Relaxed structures from a DFT study of these cases:
- an O vacancy near the interface of amorphous Al2O3 on amorphous InGaZn4O7
- an O vacancy with added 2 F near the interface of amorphous Al2O3 on amorphous InGaZn4O7

They can include metastable forms and reference structures, such as a clean host or a free molecule. Learned potentials proposed many of the starting structures, and made any amorphous part.

A periodic cell (Al52F2Ga11In11O154Zn44), relaxed in HSE06:
274
Lattice="11 0 0 0 11 0 0 0 25.5228" pbc="T T T"
Al 3.628 1.346 0.036
Zn 3.581 4.394 0.053
Zn 0.554 1.324 0.187
O 5.534 3.898 0.17
O 8.562 7.754 0.166
Al 10.693 4.583 0.343
Zn 2.237 6.98 0.377
Zn 10.516 7.914 0.434
Zn 5.088 8.639 0.364
Ga 6.656 0.499 0.49
O 7.009 9.731 0.565
In 7.572 5.82 0.669
O 3.203 8.838 0.776
Zn 8.627 2.299 1.416
O 2.992 5.61 1.431
O 6.004 7.202 1.408
O 3.964 1.873 1.689
O 10.433 1.551 1.821
O 6.875 1.365 2.095
O 7.769 3.972 2.071
O 10.86 4.478 2.125
O 0.854 7.606 2.086
In 7.735 8.445 2.102
In 5.716 3.193 2.262
Zn 4.46 6.524 2.37
O 8.635 6.58 2.547
Zn 1.349 5.71 2.568
Zn 2.353 8.899 2.617
Zn 10.732 10.886 2.788
O 9.523 9.365 2.905
Ga 3.043 0.956 3.024
O 1.679 10.683 3.001
Zn 0.332 2.787 3.146
O 4.888 4.881 3.304
Zn 10.469 7.702 3.546
In 8.93 4.823 3.641
O 3.781 7.901 3.614
O 6.93 9.567 3.623
Zn 6.309 0.622 3.815
O 2.177 2.449 3.774
O 4.407 10.997 3.784
O 5.497 2.523 4.362
O 1.959 5.457 4.428
Zn 5.24 8.964 4.426
In 3.437 3.864 4.612
Ga 8.631 10.008 4.553
O 10.195 3.369 4.682
O 10.261 0.147 4.761
Zn 5.75 5.754 4.826
O 0.902 8.345 4.85
O 9.956 6.265 5.005
Zn 2.592 7.304 5.075
O 7.652 0.41 5.329
O 7.563 5.026 5.286
Zn 0.971 10.284 5.264
Zn 4.274 0.554 5.644
O 6.344 7.383 5.596
In 0.383 4.83 5.715
O 8.933 8.597 5.675
Zn 9.419 1.581 5.863
Ga 8.12 6.859 5.925
O 2.43 0.263 6.126
O 4.652 4.641 6.062
In 6.425 3.244 6.167
O 4.96 9.75 6.184
O 1.819 3.604 6.629
In 10.706 7.93 6.613
O 3.27 7.698 6.836
Zn 6.582 10.762 6.842
O 5.395 1.447 6.998
Zn 1.517 1.68 6.95
O 8.185 2.487 7.089
Zn 5.362 8.129 7.251
Zn 2.905 9.616 7.321
O 0.556 6.146 7.411
O 0.801 9.493 7.352
O 10.694 1.499 7.514
O 8.844 7.005 7.703
Zn 4.665 5.135 7.929
O 6.173 3.96 8.242
Zn 2.301 6.804 8.208
O 6.652 9.561 8.346
Zn 4.238 1.178 8.532
Zn 9.72 2.87 8.505
Ga 1.978 3.828 8.49
Zn 0.048 10.831 8.507
O 5.593 6.72 8.57
Zn 7.022 2.266 8.698
O 2.539 2.085 8.784
Zn 10.195 5.769 8.905
O 3.826 10.31 8.928
O 3.09 5.141 9.059
Zn 7.171 5.461 9.099
In 8.209 8.506 9.155
O 8.827 4.454 9.327
O 0.413 3.955 9.413
O 9.514 10.085 9.507
O 5.694 1.406 9.904
O 2.334 7.676 9.874
O 8.556 2.013 10.034
Zn 5.633 10.22 10.092
O 1.093 10.945 10.146
O 10.432 7.106 10.288
O 7.49 7.032 10.416
Zn 5.462 7.275 10.419
In 2.761 9.585 10.632
Ga 8.568 0.297 10.656
In 2.087 1.67 10.855
Ga 5.375 2.786 11.062
Ga 8.472 3.653 11.11
O 6.675 4.127 11.147
Ga 1.065 7.214 11.085
O 7.319 10.077 11.077
O 3.612 3.223 11.183
Zn 3.41 5.158 11.17
O 4.679 8.831 11.236
Zn 10.719 9.813 11.229
Zn 0.397 4.372 11.337
Zn 8.937 6.99 11.717
O 3.139 0.228 11.882
O 9.627 4.93 11.871
O 9.774 0.299 12.031
O 4.89 6.125 11.973
O 1.147 8.779 12.023
O 1.675 5.726 12.076
O 0.756 2.647 12.184
O 9.371 8.67 12.627
F 5.677 2.339 12.812
O 8.556 2.587 12.811
Zn 6.473 5.345 12.773
Ga 10.235 1.783 12.927
F 5.603 10.965 12.936
Zn 4.675 7.868 13.006
Zn 7.657 9.649 12.975
Al 3.991 0.245 13.382
O 7.984 6.343 13.576
Zn 10.968 8.599 13.673
Zn 9.711 5.476 13.757
O 2.952 7.493 13.89
Al 2.023 6.008 14.01
Zn 1.753 2.546 14.119
O 6.28 8.334 14.094
O 3.411 1.61 14.244
Zn 4.536 3.192 14.172
O 2.805 4.363 14.204
O 0.217 6.648 14.251
O 0.172 1.343 14.407
O 6.471 4.194 14.445
Ga 8.026 3.139 14.528
O 4.075 9.869 14.525
O 9.783 3.837 14.738
O 7.342 10.494 14.719
O 1.178 9.608 14.84
Al 7.551 7.389 14.975
Al 2.766 8.814 15.034
Al 5.775 9.787 15.23
Al 0.372 0.036 15.537
O 9.053 7.87 15.835
O 7.914 1.908 15.899
O 1.819 5.955 15.932
Al 8.146 0.193 16.043
O 4.373 5.716 16.015
O 9.762 10.481 16.045
Al 2.995 4.459 16.109
Al 5.956 4.849 16.102
Al 0.226 6.724 16.089
O 1.444 3.288 16.171
O 4.664 3.288 16.161
Al 10.713 3.842 16.222
O 6.86 6.426 16.271
O 5.381 0.209 16.547
O 3.106 8.301 16.666
O 6.264 8.893 16.714
O 10.187 5.492 16.776
O 1.025 0.582 16.979
O 7.478 4.187 17.004
Al 9.752 8.983 16.979
Al 4.896 1.81 17.111
O 0.342 8.188 17.103
O 9.906 2.887 17.369
Al 3.527 6.504 17.425
Al 1.647 2.056 17.494
Al 8.002 2.56 17.629
Al 8.591 5.405 17.632
Al 6.42 7.476 17.822
O 7.732 10.977 17.779
O 3.319 1.59 17.924
O 3.062 4.713 17.9
Al 1.893 8.607 17.944
Al 6.063 10.241 17.968
O 6.196 2.382 18.237
O 5.035 6.541 18.454
O 7.771 6.612 18.631
O 2.424 7.135 18.677
O 9.495 9.419 18.689
O 2.228 10.056 18.841
O 1.129 2.946 18.92
O 5.975 8.829 19.101
Al 3.324 0.383 19.233
O 8.796 1.883 19.159
Al 10.22 3.065 19.171
O 9.154 4.56 19.177
Al 8.929 0.116 19.265
O 5.082 0.151 19.308
Al 2.514 4.176 19.465
Al 5.739 3.108 19.757
O 3.942 3.118 20.113
O 6.452 4.696 20.101
O 1.158 5.263 20.102
Al 5.199 5.939 20.105
O 0.757 8.419 20.114
Al 10.024 8.497 20.078
Al 8.177 5.631 20.209
O 10.686 0.245 20.271
Al 2.057 6.922 20.375
Al 1.195 10.156 20.426
O 9.364 6.988 20.496
Al 5.043 8.648 20.59
O 7.748 10.789 20.582
O 3.582 5.581 20.664
Al 6.096 0.344 20.842
O 2.456 0.44 20.791
O 10.58 3.003 20.974
O 3.319 8.326 20.998
O 5.887 2.059 21.165
O 5.861 7.167 21.209
Al 0.607 4.338 21.459
Al 10.761 1.397 21.694
O 9.54 9.188 21.656
O 5.287 10.005 21.661
Al 4.228 2.639 21.864
O 2.223 3.735 22.078
O 8.375 5.563 22.061
O 1.841 6.628 22.16
Al 9.043 7.306 22.211
Al 8.404 10.474 22.243
O 0.958 10.077 22.355
O 9.24 1.117 22.53
Al 3.301 5.329 22.535
Al 2.36 0.318 22.587
O 3.957 1.152 22.791
O 4.727 4.081 22.83
Al 2.99 8.064 22.767
O 6.847 0.312 23.021
O 1.075 1.605 22.96
O 10.797 4.806 22.976
O 7.639 7.952 23.006
Al 5.985 7.22 23.095
O 4.222 6.822 23.18
O 10.45 7.495 23.286
O 7.569 3.378 23.401
Al 8.966 4.583 23.36
Al 10.629 9.31 23.375
Al 5.076 10.573 23.388
Al 7.907 1.656 23.549
O 3.263 9.844 23.489
Al 0.828 6.353 23.671
Al 1.658 3.259 23.798
O 8.979 9.942 23.903
Al 6.057 4.219 24.005
O 2.284 5.09 24.102
O 5.756 8.867 24.085
O 6.552 5.881 24.215
O 1.942 7.869 24.226
Al 7.707 8.892 24.556
O 3.033 2.742 24.773
Al 2.128 9.574 25.008
O 5.053 0.408 25.086
O 0.402 3.161 25.112
O 9.08 4.734 25.137
O 0.309 9.546 25.081
O 8.027 1.478 25.271
O 0.345 6.15 25.429
O 2.185 0.322 25.5

A periodic cell (Al52F2Ga11In11O154Zn44), relaxed in HSE06:
274
Lattice="11 0 0 0 11 0 0 0 25.5228" pbc="T T T"
Al 3.623 1.347 0.03
Zn 3.58 4.396 0.037
Zn 0.552 1.331 0.172
O 5.529 3.894 0.159
O 8.559 7.758 0.159
Al 10.688 4.588 0.331
Zn 2.236 6.979 0.364
Zn 10.515 7.91 0.41
Zn 5.092 8.639 0.366
Ga 6.65 0.5 0.489
O 7.004 9.731 0.563
In 7.572 5.824 0.656
O 3.205 8.842 0.765
Zn 8.624 2.296 1.407
O 3 5.613 1.416
O 6.018 7.201 1.412
O 3.965 1.867 1.684
O 10.435 1.551 1.815
O 7.774 3.984 2.049
O 6.881 1.361 2.093
O 10.868 4.478 2.112
O 0.876 7.599 2.072
In 7.751 8.451 2.098
In 5.724 3.193 2.254
Zn 4.468 6.519 2.365
O 8.677 6.591 2.542
Zn 1.367 5.697 2.559
Zn 2.367 8.901 2.604
Zn 10.72 10.891 2.783
O 9.537 9.355 2.933
Ga 3.058 0.955 3.029
O 1.68 10.684 3.018
Zn 0.342 2.786 3.14
O 4.873 4.872 3.296
Zn 10.482 7.679 3.505
In 8.945 4.819 3.622
O 3.798 7.908 3.6
O 6.962 9.573 3.626
O 4.413 0.002 3.801
Zn 6.32 0.635 3.837
O 2.184 2.443 3.778
O 5.55 2.535 4.339
O 1.96 5.449 4.429
Zn 5.288 8.932 4.423
In 3.445 3.849 4.622
Ga 8.642 9.996 4.586
O 10.212 3.383 4.67
O 10.27 0.146 4.769
Zn 5.752 5.716 4.823
O 0.92 8.358 4.825
O 9.964 6.291 5.011
Zn 2.608 7.296 5.046
Zn 1.004 10.302 5.187
O 7.673 0.413 5.348
O 7.579 5.011 5.255
O 6.346 7.363 5.55
Zn 4.266 0.482 5.678
In 0.389 4.813 5.72
O 8.92 8.612 5.774
Zn 9.431 1.544 5.911
Ga 8.117 6.842 5.894
O 2.415 0.221 6.149
O 4.65 4.624 6.071
In 6.456 3.215 6.162
O 5.064 9.736 6.174
In 10.746 7.914 6.56
O 1.812 3.577 6.654
O 3.249 7.706 6.811
Zn 6.613 10.801 6.893
O 5.375 1.459 6.965
Zn 1.538 1.648 7.004
O 8.223 2.482 7.115
Zn 5.322 8.137 7.228
O 0.554 6.142 7.402
O 0.759 9.456 7.421
Zn 2.801 9.582 7.369
O 10.718 1.457 7.571
O 8.723 6.875 7.712
Zn 4.708 5.118 7.953
O 6.282 4.045 8.174
Zn 2.333 6.768 8.196
O 6.726 9.665 8.442
Zn 4.276 1.159 8.538
Ga 2.003 3.808 8.511
O 5.605 6.758 8.525
Zn 9.761 2.844 8.557
Zn 0.049 10.804 8.588
O 2.577 2.083 8.837
Zn 7.088 2.384 8.769
Zn 7.327 5.598 8.858
Zn 10.256 5.708 8.933
O 3.848 10.278 8.859
O 3.127 5.115 9.078
In 8.273 8.503 9.068
O 0.433 3.976 9.425
O 8.83 4.439 9.375
O 9.516 10.071 9.63
O 5.763 1.425 9.844
O 2.37 7.694 9.83
O 8.631 2.008 10.08
Zn 5.668 10.279 10.153
O 1.19 10.931 10.197
O 10.478 7.09 10.259
O 7.537 7.077 10.373
Zn 5.521 7.259 10.39
In 2.856 9.587 10.606
Ga 8.575 0.311 10.761
In 2.194 1.64 10.927
Ga 1.121 7.197 11.046
Ga 8.472 3.653 11.148
Ga 5.406 2.537 11.245
Zn 3.474 5.095 11.213
O 4.736 8.808 11.225
O 3.694 3.181 11.344
O 6.651 3.935 11.317
Zn 10.818 9.839 11.291
O 7.207 10.327 11.343
Zn 0.405 4.376 11.372
O 3.757 0.348 11.593
Zn 8.973 6.984 11.676
O 9.631 4.955 11.898
O 4.929 6.131 11.951
O 1.209 8.727 12.024
O 9.825 0.26 12.106
O 1.717 5.724 12.068
O 0.789 2.648 12.185
O 9.405 8.62 12.666
O 8.612 2.566 12.822
Zn 6.472 5.309 12.762
F 5.739 1.829 12.919
Ga 10.291 1.766 12.947
F 1.747 0.112 12.994
Zn 4.7 7.854 12.98
Zn 7.754 9.62 13.056
Al 3.443 0.267 13.32
O 7.932 6.344 13.581
Zn 0.028 8.576 13.682
Zn 9.688 5.545 13.782
O 2.982 7.518 13.897
Al 2.055 6.03 14.025
Zn 1.705 2.648 14.148
O 6.256 8.378 14.107
O 3.359 1.696 14.242
Zn 4.645 3.082 14.176
O 2.785 4.394 14.232
O 0.258 6.626 14.305
O 6.426 4.115 14.422
O 4.066 9.955 14.361
Ga 8.037 3.116 14.511
O 0.069 1.495 14.551
O 7.195 10.628 14.647
O 9.717 3.919 14.77
O 1.146 9.583 14.937
Al 7.504 7.392 14.976
Al 2.775 8.857 15.01
Al 5.708 9.828 15.234
Al 0.328 0.072 15.537
O 8.984 7.897 15.834
O 7.895 1.918 15.903
Al 8.087 0.199 16.007
O 4.385 5.702 16.011
O 1.907 6.029 16.006
O 9.703 10.481 15.99
Al 3.019 4.443 16.113
Al 5.951 4.831 16.097
Al 0.289 6.711 16.146
O 1.424 3.328 16.202
O 4.651 3.273 16.169
Al 10.681 3.835 16.22
O 6.824 6.421 16.258
O 5.308 0.197 16.557
O 3.148 8.389 16.644
O 6.249 8.912 16.691
O 10.211 5.502 16.806
O 0.977 0.591 16.997
O 7.47 4.195 17.004
Al 9.729 8.992 16.956
Al 4.864 1.809 17.134
O 0.32 8.198 17.119
O 9.884 2.892 17.38
Al 3.492 6.499 17.392
Al 1.61 2.067 17.507
Al 7.986 2.561 17.626
Al 8.595 5.408 17.634
Al 6.397 7.479 17.799
O 7.699 10.989 17.755
O 3.284 1.597 17.932
O 3.075 4.704 17.911
Al 1.901 8.649 17.9
Al 6.038 10.244 17.966
O 6.179 2.383 18.237
O 5.004 6.565 18.438
O 7.751 6.616 18.612
O 2.402 7.167 18.643
O 9.481 9.439 18.671
O 2.207 10.07 18.845
O 1.107 2.954 18.94
O 5.963 8.835 19.088
Al 3.304 0.394 19.241
O 8.771 1.889 19.162
Al 10.197 3.073 19.179
O 9.137 4.569 19.184
Al 8.907 0.124 19.251
O 5.063 0.159 19.31
Al 2.509 4.184 19.473
Al 5.728 3.115 19.756
O 3.933 3.112 20.118
O 6.432 4.707 20.089
O 1.142 5.281 20.087
Al 5.178 5.95 20.08
O 0.738 8.425 20.132
Al 10.007 8.512 20.063
Al 8.151 5.647 20.2
O 10.673 0.254 20.269
Al 2.033 6.944 20.349
Al 1.177 10.162 20.427
O 9.335 7.006 20.48
O 3.566 5.582 20.646
Al 5.033 8.652 20.576
O 7.734 10.79 20.573
Al 6.085 0.349 20.841
O 2.44 0.445 20.796
O 10.555 3.016 20.982
O 3.308 8.332 20.981
O 5.886 2.065 21.164
O 5.85 7.169 21.193
Al 0.591 4.354 21.445
O 9.528 9.196 21.649
Al 10.75 1.405 21.69
O 5.279 10.004 21.655
Al 4.229 2.638 21.862
O 2.204 3.748 22.064
O 8.364 5.574 22.052
O 1.833 6.637 22.145
Al 9.033 7.317 22.198
Al 8.394 10.48 22.235
O 0.946 10.086 22.358
O 9.229 1.12 22.525
Al 3.289 5.335 22.518
Al 2.349 0.323 22.588
O 3.95 1.154 22.789
O 4.715 4.085 22.824
Al 2.979 8.068 22.75
O 6.836 0.317 23.011
O 1.066 1.612 22.957
O 10.787 4.823 22.965
O 7.628 7.958 22.997
Al 5.975 7.224 23.082
O 4.213 6.827 23.163
Al 8.96 4.591 23.345
O 10.44 7.503 23.279
O 7.562 3.385 23.392
Al 10.618 9.318 23.369
Al 5.068 10.572 23.383
Al 7.895 1.662 23.541
O 3.255 9.846 23.48
Al 0.82 6.359 23.656
Al 1.651 3.267 23.785
O 8.968 9.947 23.897
Al 6.05 4.224 23.996
O 2.278 5.095 24.09
O 5.749 8.869 24.083
O 6.539 5.887 24.209
O 1.936 7.872 24.215
Al 7.697 8.895 24.549
O 3.019 2.743 24.769
Al 2.123 9.574 24.999
O 5.049 0.408 25.081
O 0.392 3.166 25.097
O 9.076 4.743 25.122
O 0.302 9.547 25.077
O 8.018 1.48 25.263
O 0.341 6.154 25.417
O 2.18 0.322 25.494
